Relaxed structures from a DFT study of these cases:
- an In vacancy with added H near the interface of amorphous HfO2 on amorphous In2O3
- an In vacancy near the interface of amorphous HfO2 on amorphous In2O3

They can include metastable forms and reference structures, such as a clean host or a free molecule. Learned potentials proposed many of the starting structures, and made any amorphous part.

A periodic cell (Hf40In51O158, charge -2, net moment 1 μB), relaxed in HSE06:
249
Lattice="11 0 0 0 11 0 0 0 26.2338" pbc="T T T"
O 10.856 9.517 0.052
O 10.987 4.51 0.32
Hf 5.519 5.566 0.31
Hf 7.716 8.153 0.307
O 5.769 9.508 0.319
O 9.511 7.211 0.353
O 0.989 0.894 0.561
O 3.825 6.49 0.604
In 9.79 0.242 0.733
O 7.689 0.894 0.82
In 1.735 5.681 0.76
O 2.712 3.682 0.991
O 2.723 9.808 1.081
In 0.7 2.906 1.413
In 4.19 8.385 1.374
In 5.716 0.401 1.493
O 6.47 7.181 1.649
O 3.808 1.362 1.663
O 8.631 9.357 1.765
O 9.824 1.966 2.015
O 5.724 4.597 2.022
In 10.752 8.366 1.961
In 7.897 2.935 2.077
O 1.546 7.314 2.132
In 2.091 0.237 2.46
In 4.222 3.253 2.681
O 1.002 4.732 2.736
O 8.415 4.865 2.666
O 6.098 2.089 2.802
O 0.306 10.117 3.085
O 1.28 1.987 3.259
O 5.747 10.329 3.32
In 6.75 5.92 3.354
O 4.202 7.977 3.393
In 7.505 9.229 3.49
In 10.202 5.271 3.572
O 10.116 7.384 3.737
O 3.57 4.942 3.944
In 2.503 6.749 3.862
In 10.246 1.657 4.087
O 8.269 2.395 4.299
In 1.823 3.694 4.506
O 2.676 10.817 4.536
O 7.284 7.533 4.559
In 6.502 1.128 4.662
O 3.816 2.586 4.697
O 10.691 3.575 4.814
O 8.075 10.66 4.831
In 4.299 9.47 4.897
In 0.915 9.796 5.098
O 6.44 5.135 5.311
O 2.376 8.234 5.429
O 1.38 5.691 5.511
O 9.259 5.427 5.581
O 10.643 0.496 5.708
In 9.43 7.422 5.716
In 8.126 3.752 5.921
In 4.723 4.024 5.948
O 5.037 0.318 5.959
In 3.111 1.191 6.2
O 6.44 2.63 6.269
O 1.59 2.7 6.427
In 6.171 6.919 6.538
O 10.637 8.952 6.497
O 5.041 8.627 6.61
In 8.939 10.337 6.679
In 10.99 4.644 6.78
O 4.341 5.789 6.951
In 2.529 6.78 7.014
O 8.05 8.218 7.022
In 0.243 1.566 7.533
O 9.612 3.118 7.484
O 1.845 0.007 7.607
O 4.061 2.649 7.623
In 5.832 1.412 7.874
O 10.249 6.339 7.913
O 7.359 10.893 7.904
O 1.716 4.97 8.176
O 10.076 0.076 8.392
O 7.55 5.152 8.465
In 5.837 9.418 8.454
O 1.692 7.71 8.636
In 0.492 9.396 8.572
O 6.216 7.391 8.681
In 8.512 7.157 8.804
O 4.567 10.995 8.835
In 2.914 3.591 9.1
O 1.385 2.131 9.388
O 6.806 2.337 9.423
In 8.57 3.574 9.415
In 0.575 6.05 9.529
In 2.757 0.435 9.639
O 9.693 8.816 9.634
In 6.13 5.747 9.916
In 8.561 10.923 9.883
O 4.521 4.373 10.156
O 10.379 4.402 10.179
O 6.817 9.856 10.291
O 1.486 10.031 10.417
O 9.319 1.803 10.665
O 8.181 6.821 10.857
O 3.256 7.239 11.043
O 3.614 1.787 11.062
In 0.263 2.705 11.098
In 5.553 2.66 11.09
O 0.417 7.032 11.343
O 7.385 4.115 11.374
O 1.882 4.535 11.441
In 9.553 8.182 11.659
O 5.646 6.266 11.843
In 1.785 8.588 11.837
In 3.773 5.37 12.024
O 8.725 10.118 12.111
O 6.613 1.298 12.244
In 6.577 10.256 12.278
In 8.3 2.558 12.453
O 1.004 1.585 12.745
In 0.239 5.361 12.679
In 7.544 5.865 12.672
O 10.207 3.607 12.875
O 4.61 3.595 13.029
In 2.954 2.305 13.06
O 0.008 8.947 13.172
O 9.431 6.7 13.301
O 2.909 8.907 13.496
O 5.649 9.007 13.462
In 9.85 10.596 13.803
O 9.215 1.541 14.02
O 7.194 3.453 14.181
O 1.638 3.805 14.182
O 3.999 5.966 14.16
O 3.593 0.932 14.519
O 0.849 6.285 14.46
Hf 0.129 2.5 14.562
O 6.785 5.986 14.614
Hf 4.482 8.075 14.695
In 2.11 10.367 14.696
Hf 5.441 4.313 14.847
Hf 10.43 7.691 14.923
O 0.381 0.404 15.076
O 8.929 9.16 15.089
O 6.922 0.43 15.354
Hf 2.405 5.399 15.468
Hf 7.902 2.215 15.639
O 9.743 3.596 15.666
O 0.965 8.737 15.715
O 3.606 3.809 15.899
O 5.946 8.207 16.046
O 3.707 9.704 15.978
Hf 4.907 0.551 16.118
O 5.876 2.639 16.281
O 9.309 6.473 16.27
O 3.194 7.126 16.253
O 0.986 2.315 16.514
Hf 7.167 6.832 16.492
O 9.195 0.932 16.563
O 5.712 5.34 16.714
Hf 8.119 10.199 16.691
Hf 9.412 4.673 17.279
O 1.704 4.978 17.329
Hf 2.237 8.529 17.286
O 10.118 9.819 17.441
O 6.018 10.469 17.438
Hf 0.077 0.68 17.46
O 8.024 3.225 17.5
O 3.71 1.146 17.616
Hf 2.572 3.04 17.616
O 7.964 8.402 17.829
O 1.642 10.421 17.826
Hf 6.227 3.981 18.018
O 0.673 7.422 18.124
O 7.645 5.609 18.265
O 4.386 3.437 18.563
O 10.609 4.388 18.789
O 8.122 10.715 18.817
Hf 10.046 8.489 18.92
O 1.504 1.627 18.954
O 10.097 1.499 19.095
O 3.175 8.97 19.15
Hf 6.464 9.648 19.153
Hf 1.214 5.762 19.342
Hf 2.929 0.103 19.352
O 5.829 7.763 19.402
O 2.116 3.841 19.617
O 3.133 6.205 19.611
O 9.017 7.124 19.983
O 4.915 10.674 19.988
Hf 0.236 2.88 20.144
O 6.118 4.442 20.115
Hf 7.121 6.364 20.262
O 10.359 9.859 20.327
Hf 8.884 0.588 20.456
Hf 4.073 3.627 20.53
Hf 3.983 7.638 20.521
O 0.443 7.453 20.597
O 7.161 1.791 20.694
O 3.653 1.667 20.816
O 7.13 10.191 21.125
O 0.287 4.899 21.161
O 1.895 10.696 21.203
O 9.584 2.435 21.37
O 8.411 5.095 21.362
Hf 5.615 0.734 21.605
O 5.436 6.649 21.557
Hf 0.819 9.067 21.789
Hf 7.397 3.476 21.901
Hf 9.88 6.5 21.876
O 1.093 2.438 21.992
O 3.184 4.685 21.968
O 7.774 7.554 22.064
O 2.739 8.036 22.065
O 5.334 2.839 22.199
O 9.271 0.093 22.432
O 9.985 8.482 22.693
Hf 2.479 1.059 22.812
O 4.223 10.9 22.776
Hf 8.016 9.527 22.923
Hf 1.312 4.425 23.002
O 6.429 4.788 23.236
O 0.67 6.447 23.155
Hf 10.206 1.732 23.31
Hf 6.424 6.816 23.423
O 8.196 2.729 23.548
O 6.736 0.305 23.563
Hf 4.398 4.389 23.634
O 6.115 8.837 23.681
O 0.818 0.547 23.813
O 2.979 2.803 23.823
O 1.113 8.988 23.882
O 10.735 3.614 23.954
O 9.259 6.239 23.965
O 4.532 6.433 24.061
Hf 2.563 7.278 24.067
O 2.497 5.199 24.454
Hf 4.993 10.3 24.608
Hf 10.433 7.847 24.76
O 8.54 8.987 24.846
O 3.132 0.473 24.893
O 3.458 8.925 24.959
O 9.356 1.078 25.078
Hf 7.43 1.73 25.153
In 9.393 4.648 25.297
O 6.886 6.588 25.441
O 4.962 3.912 25.525
Hf 1.716 10.179 25.544
O 5.477 1.129 25.645
O 1.206 7.235 25.64
In 3.559 2.265 25.912
O 7.862 3.524 26.169

A periodic cell (Hf40In51O158, charge -2, net moment 1 μB), relaxed in HSE06:
249
Lattice="11 0 0 0 11 0 0 0 26.2338" pbc="T T T"
O 10.868 9.499 0.021
Hf 7.708 8.123 0.226
O 5.842 9.444 0.2
O 9.519 7.159 0.269
O 0.009 4.546 0.404
Hf 5.59 5.482 0.358
In 1.831 5.677 0.517
O 3.92 6.461 0.539
O 1.033 0.851 0.592
In 9.835 0.236 0.679
O 7.729 0.839 0.762
O 2.704 3.678 0.995
O 2.797 9.695 1.103
In 5.72 0.317 1.4
In 0.752 2.918 1.453
In 4.343 8.316 1.451
O 3.791 1.307 1.649
O 6.499 7.114 1.62
O 8.624 9.299 1.7
In 10.734 8.284 1.892
O 9.859 1.98 1.97
O 1.498 7.173 2.014
In 7.898 2.888 2.087
O 5.662 4.51 2.11
In 2.091 0.159 2.45
O 6.158 1.889 2.729
In 4.252 3.045 2.776
O 8.336 4.808 2.817
O 1.002 4.715 2.945
O 5.471 9.896 2.976
O 0.245 10.099 3.028
O 1.319 1.952 3.292
In 7.407 9.219 3.344
In 6.603 5.885 3.424
O 4.205 7.441 3.36
In 10.147 5.263 3.652
In 2.341 6.429 3.745
O 10.117 7.371 3.715
In 10.242 1.576 4.008
O 8.24 2.255 4.245
O 3.537 4.507 4.165
O 7.245 7.546 4.447
O 2.658 10.654 4.513
In 6.403 1.091 4.744
In 1.653 3.593 4.671
In 4.161 9.089 4.697
O 4.425 2.081 4.755
O 7.912 10.556 4.827
O 10.511 3.48 4.923
In 0.806 9.673 5.03
O 2.205 8.085 5.168
O 6.476 4.987 5.398
In 9.074 7.548 5.549
O 1.407 5.591 5.604
O 10.646 0.514 5.692
O 9.267 5.521 5.71
In 8.33 3.617 5.848
O 5.125 10.668 5.926
In 4.816 3.756 5.95
In 3.303 0.862 6.247
O 6.706 2.394 6.442
O 1.888 2.48 6.369
O 4.656 7.961 6.413
O 10.376 8.967 6.418
In 8.957 10.541 6.66
In 6.131 6.473 6.949
In 2.742 6.811 6.895
In 10.901 4.992 7.006
O 7.726 8.031 7.068
O 4.279 5.324 7.226
In 0.381 1.663 7.534
O 4.235 2.423 7.614
O 9.711 3.291 7.602
O 1.857 10.963 7.63
In 5.657 9.38 7.723
O 7.379 10.736 8.012
In 6.025 1.393 8.191
O 1.69 4.992 8.211
O 10.292 6.506 8.278
O 1.727 7.848 8.337
O 10.105 0.24 8.367
O 7.423 5.421 8.557
In 0.496 9.478 8.574
O 4.59 10.899 8.653
In 3.116 3.69 8.815
O 5.819 7.614 8.796
In 8.529 7.347 8.887
O 1.56 2.203 9.344
O 6.906 2.589 9.535
In 8.64 3.851 9.511
In 0.968 6.28 9.645
In 2.864 0.432 9.67
O 9.61 9.077 9.685
In 8.671 0.076 10.003
In 6.009 6.029 10.061
O 4.526 4.42 10.174
O 10.469 4.576 10.357
O 1.567 10 10.408
O 9.41 1.965 10.692
O 6.639 10.925 10.665
O 2.741 6.864 10.862
O 7.942 7.159 10.894
O 3.753 1.684 11.116
In 0.394 2.775 11.071
In 5.571 2.804 11.177
O 0.203 7.176 11.339
O 7.477 4.355 11.435
O 1.855 4.294 11.713
In 9.492 8.32 11.726
In 1.879 8.488 11.803
In 3.64 5.407 12.011
O 5.504 6.348 11.985
O 8.738 10.251 12.175
O 6.726 1.586 12.388
In 8.425 2.797 12.482
In 0.1 5.439 12.539
In 7.433 6.065 12.745
O 0.969 1.556 12.754
In 6.726 10.617 12.881
In 2.918 2.351 13.01
O 4.614 3.62 13.038
O 10.264 3.661 12.988
O 0.06 9.001 13.199
O 9.332 6.798 13.309
O 2.995 8.816 13.483
O 5.749 9.039 13.506
In 9.994 10.692 13.8
O 9.208 1.588 14.024
O 3.911 5.923 14.156
O 1.692 3.735 14.327
O 7.238 3.698 14.28
O 3.616 0.933 14.449
O 0.776 6.265 14.395
Hf 0.154 2.533 14.6
O 6.508 6.272 14.615
In 2.161 10.327 14.612
Hf 4.615 7.974 14.669
Hf 5.369 4.38 14.852
Hf 10.432 7.729 14.911
O 8.941 9.224 15.017
O 0.466 0.432 15.13
O 6.905 0.412 15.12
Hf 2.339 5.423 15.449
Hf 7.892 2.261 15.595
O 9.732 3.598 15.694
O 0.994 8.737 15.69
O 3.621 3.878 15.965
O 3.706 9.729 15.98
Hf 4.867 0.582 16.083
O 5.866 2.6 16.245
O 9.254 6.487 16.237
O 3.223 7.123 16.238
O 5.907 8.286 16.183
Hf 7.139 6.881 16.545
O 9.152 0.955 16.552
O 0.936 2.354 16.591
Hf 8.14 10.211 16.632
O 5.737 5.337 16.731
Hf 2.288 8.562 17.24
Hf 9.395 4.694 17.278
O 1.659 5.01 17.326
O 10.117 9.824 17.37
O 6.124 10.632 17.387
Hf 0.074 0.693 17.465
O 8.01 3.232 17.488
O 3.655 1.158 17.566
Hf 2.557 3.077 17.615
O 7.982 8.43 17.797
O 1.601 10.412 17.88
Hf 6.222 3.963 18.02
O 0.683 7.458 18.098
O 7.644 5.619 18.273
O 4.39 3.396 18.575
O 10.587 4.428 18.804
O 8.182 10.676 18.821
Hf 10.056 8.529 18.885
O 1.5 1.644 18.983
O 10.083 1.536 19.086
O 3.23 8.997 19.11
Hf 6.473 9.7 19.1
Hf 2.919 0.134 19.336
Hf 1.208 5.796 19.312
O 5.861 7.807 19.368
O 2.11 3.872 19.609
O 3.144 6.207 19.584
O 4.933 10.752 19.919
O 9.028 7.16 19.955
Hf 0.23 2.911 20.136
O 6.113 4.451 20.101
Hf 7.135 6.383 20.235
O 10.393 9.892 20.297
Hf 8.888 0.609 20.444
Hf 4.064 3.657 20.525
Hf 4.004 7.651 20.463
O 0.45 7.463 20.571
O 7.166 1.811 20.674
O 3.648 1.698 20.816
O 7.113 10.208 21.096
O 0.284 4.914 21.17
O 1.911 10.723 21.191
O 8.413 5.109 21.33
O 9.578 2.466 21.367
O 5.45 6.655 21.501
Hf 5.601 0.767 21.566
Hf 0.823 9.095 21.74
Hf 9.886 6.512 21.839
Hf 7.408 3.492 21.884
O 1.086 2.468 21.997
O 3.168 4.697 21.991
O 7.782 7.553 22.045
O 2.753 8.066 21.993
O 5.335 2.855 22.187
O 9.274 0.11 22.413
O 9.991 8.496 22.648
Hf 2.467 1.066 22.812
O 4.231 10.926 22.753
Hf 8.015 9.536 22.882
Hf 1.301 4.436 23.003
O 0.691 6.476 23.134
O 6.422 4.791 23.217
Hf 10.214 1.762 23.297
Hf 6.402 6.818 23.378
O 8.192 2.75 23.543
O 6.753 0.311 23.559
Hf 4.406 4.381 23.631
O 6.12 8.838 23.621
O 0.811 0.581 23.803
O 2.978 2.806 23.836
O 1.132 9.034 23.814
O 9.297 6.233 23.932
O 4.496 6.434 23.937
O 10.745 3.635 23.998
Hf 2.583 7.309 23.968
O 2.466 5.218 24.506
Hf 5.012 10.297 24.562
Hf 10.451 7.865 24.689
O 8.556 8.98 24.799
O 3.129 0.444 24.9
O 3.483 8.922 24.878
O 9.376 1.113 25.059
Hf 7.442 1.734 25.136
In 9.418 4.703 25.349
O 6.865 6.548 25.398
O 4.965 3.892 25.52
O 5.477 1.125 25.633
O 1.259 7.348 25.574
Hf 1.776 10.087 25.56
In 3.543 2.248 25.911
O 7.855 3.557 26.2

A periodic cell (Hf40In51O158, charge -3), relaxed in HSE06:
249
Lattice="11 0 0 0 11 0 0 0 26.2338" pbc="T T T"
O 10.868 9.525 0.021
O 9.508 7.167 0.241
Hf 7.695 8.194 0.221
O 5.86 9.5 0.17
O 0.048 4.602 0.401
Hf 5.528 5.583 0.37
In 9.871 0.289 0.613
O 1.073 0.863 0.566
In 1.812 5.778 0.611
O 3.879 6.577 0.601
O 7.759 0.853 0.716
O 2.729 3.738 0.995
O 2.832 9.712 1.109
In 5.749 0.379 1.358
In 0.785 2.974 1.471
O 3.796 1.33 1.597
In 4.406 8.406 1.58
O 6.488 7.22 1.662
O 8.65 9.29 1.701
O 9.913 2.012 1.878
In 10.69 8.328 1.938
In 7.96 2.938 2.069
O 5.616 4.632 2.107
O 1.476 7.269 2.107
In 2.134 0.173 2.454
O 6.136 2.025 2.607
In 4.195 3.126 2.709
O 1.04 4.791 2.928
O 8.346 4.844 2.879
O 5.569 9.997 2.957
O 0.214 10.171 3.025
O 1.385 1.973 3.269
In 7.437 9.15 3.35
In 6.591 5.907 3.467
O 4.239 7.52 3.467
In 10.189 5.307 3.717
In 2.365 6.451 3.819
O 10.067 7.412 3.78
In 10.279 1.453 3.901
O 8.256 2.128 4.086
O 3.514 4.554 4.164
In 6.361 1.024 4.526
O 7.246 7.538 4.531
O 2.655 10.547 4.463
O 4.341 2.081 4.597
O 10.466 3.402 4.684
In 1.607 3.632 4.699
O 7.93 10.537 4.764
In 4.207 9.015 4.977
In 0.792 9.589 5.013
O 2.196 8.042 5.267
O 6.524 4.928 5.378
O 10.686 0.431 5.618
In 8.382 3.53 5.669
O 1.339 5.531 5.691
In 9.029 7.423 5.687
O 9.388 5.417 5.837
O 5.088 10.795 5.841
In 4.895 3.636 5.857
In 3.196 0.856 6.071
O 6.695 2.306 6.245
O 1.841 2.478 6.376
O 10.356 8.883 6.423
O 4.633 7.756 6.573
In 8.975 10.494 6.57
In 2.759 6.683 6.967
In 6.096 6.294 7.087
O 4.294 5.046 7.227
O 9.687 2.994 7.339
O 7.719 7.68 7.297
In 10.876 4.854 7.364
In 0.372 1.517 7.505
O 4.239 2.179 7.515
O 1.819 10.844 7.524
In 5.933 0.915 7.692
O 7.377 10.395 7.858
O 10.064 0.115 8.312
O 1.823 5.001 8.27
O 10.581 6.642 8.358
O 7.557 5.116 8.507
O 1.949 7.826 8.48
In 0.439 9.243 8.525
In 3.192 3.563 8.643
In 5.878 9.027 8.742
O 4.568 10.599 8.678
In 8.709 6.999 8.995
O 5.631 7.058 9.044
In 8.575 3.308 9.246
O 7.021 1.767 9.25
O 1.628 2.095 9.301
In 2.804 0.254 9.513
O 10.423 4.227 9.632
O 9.627 8.93 9.664
In 1.284 6.245 9.821
In 8.526 10.95 9.844
O 4.538 4.099 10.176
In 6.32 5.523 10.24
O 1.481 9.928 10.384
O 6.795 9.859 10.414
O 9.405 1.763 10.707
In 5.657 2.346 10.787
In 0.338 2.843 10.928
O 7.306 3.786 10.962
O 8.049 6.938 10.98
O 3.845 1.308 11.074
O 2.937 6.978 11.097
O 1.691 4.562 11.403
O 0.271 7.069 11.448
In 9.627 8.331 11.678
In 1.882 8.559 11.884
In 3.69 5.28 11.962
O 5.693 5.832 12.16
O 8.733 10.181 12.167
O 6.621 1.317 12.308
In 8.293 2.721 12.414
In 6.613 10.302 12.4
O 1.068 1.785 12.715
O 10.171 3.735 12.737
In 0.252 5.45 12.809
In 3.099 2.06 12.868
In 7.219 6.922 12.967
O 4.359 3.627 13.152
O 0.173 9.166 13.216
O 5.953 8.624 13.334
O 9.295 7.117 13.432
O 3.115 9.072 13.465
In 9.907 10.764 13.761
O 9.217 1.69 13.992
O 7.107 3.51 14.116
O 1.44 4.119 14.242
O 4.004 6.097 14.237
O 3.62 0.916 14.509
Hf 0.126 2.652 14.506
O 0.828 6.549 14.496
In 2.075 10.406 14.666
Hf 5.397 4.437 14.767
O 6.845 6.056 14.795
Hf 4.44 8.136 14.777
Hf 10.391 7.884 15.008
O 0.415 0.565 15.062
O 8.942 9.385 15.082
O 6.892 0.534 15.318
Hf 2.375 5.527 15.475
Hf 7.873 2.344 15.58
O 9.701 3.745 15.605
O 0.982 8.919 15.758
O 3.54 3.92 15.91
O 5.972 8.366 16.019
O 3.694 9.794 16.013
Hf 4.891 0.694 16.133
O 5.833 2.74 16.262
O 3.199 7.266 16.277
O 9.285 6.638 16.352
O 9.175 1.072 16.54
O 0.94 2.472 16.505
Hf 7.113 6.942 16.603
Hf 8.101 10.352 16.677
O 5.622 5.454 16.764
Hf 9.397 4.78 17.246
O 1.678 5.126 17.343
Hf 2.244 8.679 17.315
Hf 0.063 0.814 17.429
O 7.99 3.353 17.44
O 10.096 9.945 17.427
O 6 10.602 17.431
O 3.666 1.264 17.607
Hf 2.538 3.177 17.601
O 7.951 8.55 17.854
O 1.604 10.544 17.873
Hf 6.18 4.072 17.995
O 0.665 7.555 18.115
O 7.622 5.688 18.287
O 4.354 3.515 18.572
O 10.585 4.502 18.777
O 8.091 10.871 18.793
O 1.486 1.764 18.944
Hf 10.024 8.597 18.891
O 10.085 1.617 19.075
Hf 6.46 9.762 19.135
O 3.186 9.103 19.155
Hf 1.192 5.882 19.331
O 5.829 7.858 19.348
Hf 2.916 0.243 19.352
O 2.095 3.973 19.624
O 3.119 6.32 19.593
O 9.013 7.214 19.956
O 4.913 10.801 19.968
Hf 0.221 3.001 20.129
O 6.085 4.53 20.111
Hf 7.112 6.451 20.248
O 10.332 9.96 20.304
Hf 8.878 0.699 20.432
Hf 4.049 3.733 20.531
Hf 3.99 7.744 20.487
O 0.434 7.55 20.588
O 7.148 1.887 20.68
O 3.629 1.777 20.811
O 7.128 10.275 21.096
O 0.264 5.001 21.167
O 1.875 10.812 21.182
O 9.568 2.549 21.346
O 8.396 5.179 21.331
O 5.439 6.756 21.522
Hf 5.606 0.833 21.592
Hf 9.865 6.586 21.846
Hf 0.806 9.18 21.758
Hf 7.385 3.565 21.881
O 1.08 2.56 21.991
O 3.165 4.779 21.995
O 7.779 7.623 22.041
O 2.731 8.139 22.011
O 5.316 2.919 22.198
O 9.265 0.194 22.402
O 9.983 8.574 22.659
O 4.214 10.988 22.747
Hf 2.453 1.134 22.814
Hf 8.021 9.613 22.882
Hf 1.288 4.514 23.013
O 6.407 4.862 23.211
O 0.664 6.541 23.16
Hf 10.208 1.849 23.274
Hf 6.417 6.883 23.398
O 6.745 0.372 23.531
O 8.176 2.808 23.52
Hf 4.394 4.451 23.644
O 6.125 8.903 23.611
O 0.789 0.65 23.761
O 2.97 2.87 23.843
O 1.126 9.093 23.828
O 9.257 6.308 23.919
O 10.726 3.723 23.994
O 4.508 6.501 23.978
Hf 2.581 7.367 23.986
O 2.469 5.284 24.499
Hf 5.008 10.35 24.554
Hf 10.451 7.927 24.697
O 8.558 9.049 24.803
O 3.115 0.487 24.887
O 3.493 8.978 24.861
O 9.381 1.175 25.018
Hf 7.453 1.806 25.128
In 9.433 4.818 25.387
O 6.852 6.609 25.424
O 4.96 3.972 25.532
O 5.483 1.193 25.593
O 1.268 7.412 25.598
Hf 1.799 10.113 25.599
In 3.544 2.29 25.9
O 7.902 3.6 26.194

A periodic cell (Hf40In51O158, charge +4, net moment 1 μB), relaxed in HSE06:
249
Lattice="11 0 0 0 11 0 0 0 26.2338" pbc="T T T"
O 10.961 4.402 0.029
O 10.929 9.44 0.094
Hf 5.313 5.51 0.18
Hf 7.752 8.215 0.312
O 5.841 9.477 0.274
O 9.523 7.216 0.406
O 1.122 0.764 0.535
In 9.782 0.161 0.57
O 7.703 0.837 0.652
O 3.787 6.587 0.784
In 1.74 5.732 0.928
O 2.702 3.683 0.961
In 0.761 2.775 1.277
O 2.838 9.605 1.272
In 5.747 0.371 1.375
O 3.786 1.285 1.564
In 4.495 8.388 1.66
O 8.695 9.488 1.716
O 9.912 1.903 1.782
In 7.969 2.85 1.954
O 5.569 4.771 2.012
O 6.619 7.563 2.013
In 10.641 8.441 2.056
O 0.616 4.598 2.435
In 2.184 0.162 2.51
O 1.268 7.19 2.452
O 6.101 2.107 2.557
In 4.215 3.175 2.582
O 8.287 4.675 3.087
O 1.344 1.958 3.238
O 0.283 10.198 3.202
O 5.703 10.219 3.204
In 6.641 5.975 3.389
In 7.522 9.064 3.433
In 10.174 5.517 3.639
O 9.575 7.577 3.729
O 4.236 7.755 3.671
In 10.296 1.426 3.838
O 8.273 1.93 3.951
O 3.322 4.699 4.06
In 2.449 6.698 4.071
In 1.484 3.679 4.442
In 6.365 0.997 4.471
O 4.247 2.238 4.516
O 2.719 10.632 4.562
O 10.375 3.443 4.705
O 7.014 7.567 4.879
O 7.909 10.403 4.938
O 0.866 5.666 5.106
In 4.338 9.276 5.102
In 8.251 3.65 5.229
O 6.345 5.02 5.233
In 0.891 9.744 5.201
O 10.751 0.579 5.677
In 4.675 3.914 5.691
O 9.094 5.546 5.708
O 2.33 8.155 5.655
In 8.976 7.588 5.841
O 5.11 0.027 6.035
In 3.203 1.111 6.04
O 6.707 2.499 6.037
O 1.796 2.768 6.354
O 10.369 8.997 6.502
In 9.041 10.717 6.587
In 6.127 6.59 6.681
In 10.791 4.951 6.833
O 4.304 5.559 7.061
O 4.782 8.299 7.11
O 4.221 2.613 7.357
O 9.767 3.165 7.448
In 2.898 7.083 7.393
O 1.922 0.06 7.527
In 0.353 1.687 7.478
O 7.487 7.954 7.582
In 5.989 1.516 7.676
O 7.493 0.036 7.914
O 1.631 5.223 7.976
O 10.185 6.529 8.101
In 6.036 9.516 8.34
O 10.19 0.175 8.389
In 2.854 3.674 8.47
O 7.311 5.232 8.609
In 0.372 9.374 8.608
O 1.696 7.819 8.834
O 4.704 0.176 8.866
In 8.651 3.506 9.203
In 8.489 6.994 9.15
O 1.468 2.273 9.34
In 2.681 0.458 9.528
O 6.633 2.506 9.457
In 0.643 6.062 9.653
O 9.643 8.881 9.693
In 8.714 10.886 9.926
In 5.96 4.531 10.016
O 3.982 4.236 10.094
O 10.23 4.532 10.063
O 6.764 10.083 10.276
O 1.425 10.092 10.414
O 9.264 1.939 10.618
In 5.667 0.858 10.695
O 3.399 7.17 11.024
In 0.234 2.946 11.059
O 8 7.295 11.094
O 4.788 7.464 11.129
O 3.695 1.128 11.248
O 1.506 4.716 11.436
O 0.457 7.146 11.44
O 7.402 4.392 11.524
O 5.386 6.233 11.502
In 9.694 8.315 11.782
In 1.943 8.633 11.758
In 3.456 5.167 11.971
O 9.036 10.322 12.009
O 6.769 1.156 12.372
In 8.217 2.72 12.448
O 0.953 1.642 12.699
In 7.46 6.149 12.684
O 10.154 3.71 12.877
In 0.09 5.553 12.927
In 3.069 2.058 12.966
O 4.398 3.635 13.102
O 0.297 9.094 13.234
In 7.374 10.43 13.315
O 9.397 6.908 13.409
O 3.192 9.032 13.384
In 10.48 10.981 13.373
O 6.218 8.634 13.726
O 3.606 6.149 13.928
O 9.254 1.567 13.994
O 1.534 3.99 14.17
O 7.199 3.404 14.272
O 6.352 6.025 14.434
O 3.703 0.894 14.535
Hf 0.129 2.662 14.566
Hf 4.338 7.945 14.598
O 8.937 9.495 14.658
Hf 5.388 4.136 14.833
O 0.648 6.393 14.782
In 2.261 10.357 14.756
O 0.587 0.565 15.113
Hf 10.418 8.018 15.137
O 6.97 0.348 15.17
O 6.368 8.524 15.181
Hf 2.334 5.447 15.474
Hf 7.999 2.159 15.678
O 9.687 3.565 15.704
O 1.198 8.838 15.726
O 3.572 3.833 15.877
O 3.891 9.639 16.011
O 9.063 6.392 16.146
Hf 4.954 0.582 16.191
O 3.396 7.122 16.244
O 5.9 2.534 16.281
Hf 7.112 6.731 16.345
Hf 8.154 10.034 16.538
O 9.258 0.747 16.628
O 0.954 2.502 16.559
O 5.74 5.232 16.647
O 9.857 8.884 16.982
Hf 9.367 4.705 17.317
Hf 0.199 0.848 17.409
O 1.812 5.064 17.391
O 7.152 8.376 17.419
Hf 2.371 8.518 17.367
O 3.613 1.1 17.538
O 8.053 3.174 17.538
O 6.318 10.814 17.478
Hf 2.611 3.125 17.641
Hf 6.273 3.948 18.047
O 1.406 10.307 17.972
O 7.619 5.618 18.22
O 0.835 7.453 18.178
O 4.439 3.363 18.558
O 10.641 4.464 18.775
O 8.527 10.132 18.795
O 1.537 1.671 18.92
O 10.113 1.527 19.025
Hf 10.231 8.602 19.036
O 3.314 9.003 19.129
Hf 6.527 9.636 19.092
Hf 2.966 0.107 19.36
Hf 1.286 5.806 19.387
O 2.162 3.872 19.622
O 5.836 7.839 19.567
O 3.2 6.257 19.692
O 9.005 7.291 19.831
O 4.997 10.764 19.867
Hf 0.254 2.924 20.115
O 6.144 4.47 20.106
Hf 7.132 6.41 20.29
Hf 8.942 0.521 20.383
O 10.528 10.013 20.429
Hf 4.113 3.626 20.526
O 7.227 1.782 20.578
O 0.435 7.561 20.673
Hf 4.031 7.667 20.657
O 3.665 1.664 20.815
O 7.187 10.196 21.022
O 2.095 10.612 21.131
O 0.333 4.951 21.163
O 9.608 2.437 21.319
O 8.476 5.127 21.283
Hf 5.675 0.736 21.53
O 5.471 6.625 21.677
Hf 7.484 3.468 21.807
Hf 9.903 6.581 21.867
O 1.124 2.468 21.953
O 3.22 4.655 21.97
O 7.83 7.544 22.021
Hf 0.865 9.223 21.973
O 5.415 2.825 22.134
O 2.736 7.999 22.186
O 9.178 0.137 22.356
Hf 2.538 1.011 22.719
O 4.301 10.866 22.714
O 10.006 8.521 22.763
Hf 8.039 9.518 22.905
Hf 1.327 4.418 22.99
Hf 10.273 1.664 23.187
O 6.52 4.734 23.243
O 0.753 0.251 23.261
O 0.507 6.366 23.307
O 6.787 0.268 23.493
O 8.277 2.81 23.529
Hf 6.604 6.734 23.522
Hf 4.457 4.332 23.591
O 6.182 8.768 23.664
O 3.02 2.732 23.796
O 9.022 6.253 23.936
O 10.831 3.514 24.012
O 1.164 8.869 24.036
Hf 2.627 7.227 24.156
O 4.683 6.309 24.271
O 2.557 5.172 24.397
Hf 5.012 10.218 24.537
O 3.016 0.332 24.797
Hf 10.457 7.773 24.826
O 9.407 1.036 24.945
O 8.579 8.988 24.859
Hf 7.432 1.648 25.044
In 9.175 4.474 24.978
O 3.562 8.831 25.01
O 5.442 1.054 25.523
O 4.926 3.798 25.495
O 6.848 6.583 25.662
Hf 1.869 9.954 25.744
In 3.521 2.15 25.833
O 1.275 7.178 25.754
O 7.821 3.457 26.134
